Relaxed crystal structures

CaLaNiMoO6 (Pc), relaxed in r2SCAN+U:
{"group": "Pc", "cell": {"a": 5.487, "b": 5.575, "c": 9.538, "beta": 124.24}, "sites": [["Ca", "2a", 0, 0.1973, 0], ["La", "2a", 0.4728, 0.292, 0.4917], ["Ni", "2a", 0.234, 0.2502, 0.7468], ["Mo", "2a", 0.7328, 0.2485, 0.2453], ["O", "2a", 0.0688, 0.0421, 0.2943], ["O", "2a", 0.3912, 0.4498, 0.1982], ["O", "2a", 0.4979, 0.0289, 0.7067], ["O", "2a", 0.5811, 0.2691, 0.0006], ["O", "2a", 0.9011, 0.2224, 0.4945], ["O", "2a", 0.9662, 0.4694, 0.7913]]}
